Relaxed surfaces of Ta4BTe8 (Pbam)

Miller indices refer to the conventional cell with roughly a = 11.0 Å, b = 16.8 Å, c = 3.6 Å. A slab's termination, or an adsorbate's site, needn't be the most stable one. Unless it was free, the lattice is the bulk crystal's, which may come from another functional.

A (110) slab (8 B, 32 Ta and 64 Te atoms), relaxed in r2SCAN+rVV10:
104
Lattice="7.2015 0 0 0 20.2709 0 0 0 34.5853" pbc="T T F"
Te 0.45 12.557 7.385
Te 3.171 12.557 7.385
Te 0.011 3.622 9.099
Te 3.611 3.622 9.099
Te 1.811 0.456 9.676
Te 5.412 0.457 9.675
Te 5.412 10.47 9.714
Te 1.811 10.372 9.835
Te 5.412 14.503 9.813
Te 1.811 14.595 9.954
Ta 0.055 12.477 10.324
Ta 3.567 12.477 10.324
Te 0.004 17.813 10.642
Te 3.617 17.813 10.642
Ta 1.811 2.826 11.15
Ta 5.412 2.825 11.15
Te 1.811 5.549 11.616
Te 5.412 5.548 11.615
Ta 0.01 0.235 11.805
Ta 3.611 0.235 11.805
Te 0.011 8.772 12.258
Te 3.611 8.772 12.258
B 0.01 2.324 12.533
B 3.611 2.324 12.533
Ta 5.412 11.008 12.511
B 0.013 12.459 12.538
B 3.608 12.459 12.538
Ta 5.412 13.911 12.542
Ta 1.811 10.996 12.552
Ta 1.811 13.921 12.591
Te 0.003 16.14 12.86
Te 3.619 16.14 12.86
Ta 0.01 4.372 13.379
Ta 3.612 4.372 13.379
Te 1.811 19.348 13.548
Te 5.412 19.349 13.55
Ta 1.811 1.819 13.929
Ta 5.412 1.818 13.931
Te 0.004 7.109 14.494
Te 3.617 7.109 14.494
Ta 0 12.437 14.756
Ta 3.621 12.437 14.756
Te 1.811 10.382 15.22
Te 5.412 10.373 15.193
Te 5.412 14.488 15.339
Te 1.811 14.477 15.37
Te 1.811 4.18 15.504
Te 5.412 4.179 15.506
Te 0.013 1.232 16.099
Te 3.609 1.232 16.099
Te 0.014 18.797 16.809
Te 3.607 18.797 16.809
Te 0.006 12.465 17.714
Te 3.615 12.465 17.714
Te 0.008 9.76 18.424
Te 3.613 9.76 18.424
Te 1.811 6.813 19.017
Te 5.412 6.811 19.018
Te 1.811 16.774 19.184
Te 5.412 16.785 19.153
Te 1.811 0.618 19.33
Te 5.412 0.61 19.302
Ta 0.021 18.825 19.766
Ta 3.601 18.825 19.766
Te 0.017 3.883 20.029
Te 3.605 3.883 20.029
Ta 1.811 9.173 20.592
Ta 5.412 9.173 20.594
Te 1.811 11.914 20.973
Te 5.412 11.914 20.975
Ta 0.011 6.619 21.143
Ta 3.611 6.619 21.143
Te 0.018 15.122 21.663
Te 3.604 15.122 21.663
Ta 5.412 17.341 21.932
B 0.011 8.667 21.99
B 3.611 8.667 21.99
Ta 1.811 17.351 21.981
B 0.008 18.803 21.985
B 3.614 18.803 21.985
Ta 1.811 20.254 22.012
Ta 5.412 20.266 21.971
Te 0.01 2.219 22.265
Te 3.611 2.219 22.265
Ta 0.011 10.756 22.718
Ta 3.611 10.756 22.718
Te 1.811 5.443 22.908
Te 5.412 5.442 22.906
Ta 1.811 8.166 23.373
Ta 5.412 8.165 23.373
Te 0.016 13.449 23.881
Te 3.606 13.449 23.881
Ta 3.656 18.786 24.199
Ta 7.168 18.786 24.199
Te 5.412 16.667 24.569
Te 5.412 0.621 24.687
Te 1.811 16.76 24.71
Te 1.811 0.522 24.809
Te 1.811 10.534 24.848
Te 5.412 10.535 24.847
Te 0.01 7.368 25.424
Te 3.611 7.368 25.424
Te 4.051 18.707 27.137
Te 6.772 18.707 27.137

A (110) slab (4 B, 16 Ta and 32 Te atoms), relaxed in r2SCAN+rVV10:
52
Lattice="3.6007 0 0 0 20.2709 0 0 0 32.6678" pbc="T T F"
Te 0 20.221 7.598
Te 0 17.547 8.075
Te 1.8 14.554 8.709
Te 1.8 4.221 8.788
Te 1.8 8.216 8.866
Ta 0 6.208 9.516
Te 0 11.591 9.673
Ta 1.8 16.903 10.279
Te 1.8 19.614 10.701
Ta 0 14.316 10.826
Te 0 2.527 11.361
Ta 1.8 4.756 11.628
Ta 1.8 7.694 11.633
B 0 16.373 11.638
B 0 6.225 11.685
Te 0 9.925 11.889
Ta 0 18.432 12.441
Te 1.8 13.125 12.561
Ta 1.8 15.834 13
Te 0 0.882 13.603
Ta 0 6.226 13.863
Te 1.8 4.166 14.304
Te 1.8 8.287 14.413
Te 1.8 18.184 14.575
Te 0 15.223 15.165
Te 0 12.512 15.833
Te 0 6.253 16.835
Te 0 3.542 17.503
Te 1.8 0.582 18.093
Te 1.8 10.479 18.255
Te 1.8 14.6 18.363
Ta 0 12.54 18.805
Te 0 17.884 19.065
Ta 1.8 2.932 19.668
Te 1.8 5.641 20.107
Ta 0 0.333 20.227
Te 0 8.841 20.779
B 0 2.392 21.03
Ta 1.8 11.071 21.034
B 0 12.54 20.983
Ta 1.8 14.01 21.04
Te 0 16.239 21.307
Ta 0 4.449 21.842
Te 1.8 19.422 21.967
Ta 1.8 1.862 22.389
Te 0 7.175 22.995
Ta 0 12.558 23.151
Te 1.8 10.55 23.801
Te 1.8 14.545 23.88
Te 1.8 4.211 23.958
Te 0 1.219 24.593
Te 0 18.815 25.07

A (100) slab (4 B, 16 Ta and 32 Te atoms), relaxed in r2SCAN+rVV10:
52
Lattice="7.2015 0 0 0 16.8556 0 0 0 29.0685" pbc="T T F"
Te 0.452 3.084 7.438
Te 3.167 3.084 7.438
Te 5.41 0.078 8.126
Te 1.809 16.756 8.181
Te 0.004 13.897 9.356
Te 3.615 13.896 9.357
Ta 0.057 1.349 9.801
Ta 3.563 1.349 9.801
Te 5.41 3.282 10.59
Ta 5.41 15.678 10.649
Te 1.81 3.276 10.748
Ta 1.81 15.638 10.69
B 0.012 16.837 11.545
B 3.608 16.836 11.545
Ta 5.411 1.162 12.433
Ta 1.81 1.145 12.476
Te 1.81 13.59 12.544
Te 5.41 13.6 12.504
Te 3.623 5.452 13.226
Te 7.199 5.452 13.226
Ta 3.625 15.545 13.355
Ta 7.196 15.545 13.355
Te 0 2.786 14.016
Te 3.62 2.786 14.016
Te 1.81 8.395 13.966
Te 5.411 8.425 13.98
Te 0 11.214 14.998
Te 3.62 11.214 14.998
Te 1.81 16.823 15.05
Te 5.411 16.853 15.035
Ta 3.625 7.118 15.66
Ta 7.196 7.117 15.661
Te 3.623 13.88 15.79
Te 7.199 13.88 15.789
Te 1.81 5.163 16.473
Te 5.41 5.173 16.513
Ta 1.81 9.573 16.538
Ta 5.411 9.591 16.582
B 0.012 8.41 17.47
B 3.608 8.41 17.47
Ta 1.81 7.213 18.326
Te 1.81 11.706 18.265
Ta 5.41 7.252 18.368
Te 5.41 11.712 18.423
Ta 0.058 9.78 19.213
Ta 3.564 9.779 19.213
Te 0.005 5.475 19.666
Te 3.615 5.469 19.657
Te 1.809 8.333 20.834
Te 5.411 8.511 20.89
Te 0.454 11.518 21.575
Te 3.169 11.519 21.573

A (210) slab (4 B, 16 Ta and 32 Te atoms), relaxed in r2SCAN+rVV10 with the first 30 atoms held:
52
Lattice="3.6007 0 0 0 35.542 0 0 0 29.4759" pbc="T T F"
Te 0 7.053 11.97
Ta 0 11.577 12.042
Ta 1.8 14.214 12.184
Te 1.8 0.851 12.683
Ta 0 2.951 12.819
Te 1.8 21.92 12.79
Te 1.8 16.71 13.322
Te 1.8 9.98 13.413
B 0 13.345 13.367
Te 1.8 4.77 13.945
Ta 0 23.739 13.916
Te 1.8 25.839 14.052
Ta 1.8 12.476 14.551
Ta 0 15.113 14.693
Te 0 19.637 14.765
Te 1.8 31.909 15.389
Ta 1.8 21.717 15.614
Te 0 28.796 15.577
Te 0 34.921 15.595
Te 0 2.169 15.665
B 0 23.122 16.038
Te 0 8.533 16.41
Te 0 11.324 16.48
Te 0 17.448 16.498
Ta 1.8 24.528 16.461
Te 1.8 14.335 16.686
Te 0 26.608 17.31
Ta 0 31.132 17.383
Ta 1.8 33.768 17.525
Te 1.8 20.405 18.023
Te 1.8 2.438 7.415
Ta 0 4.15 8.647
Te 1.8 6.256 8.584
Te 0 0.045 9.43
Te 1.8 12.362 10.055
Te 0 9.232 10.247
Te 0 15.421 10.233
Ta 1.8 2.172 10.286
Te 0 18.131 10.506
B 0 3.565 10.73
Ta 1.8 4.985 11.1
Te 0 33.566 11.239
Ta 0 22.53 18.079
B 0 32.873 18.687
Te 1.8 0.762 18.764
Te 1.8 29.533 18.766
Te 1.8 24.244 19.329
Ta 1.8 32.028 19.881
Ta 0 34.594 19.992
Te 0 28.149 21.615
Te 0 30.85 21.847
Te 1.8 33.975 22.008
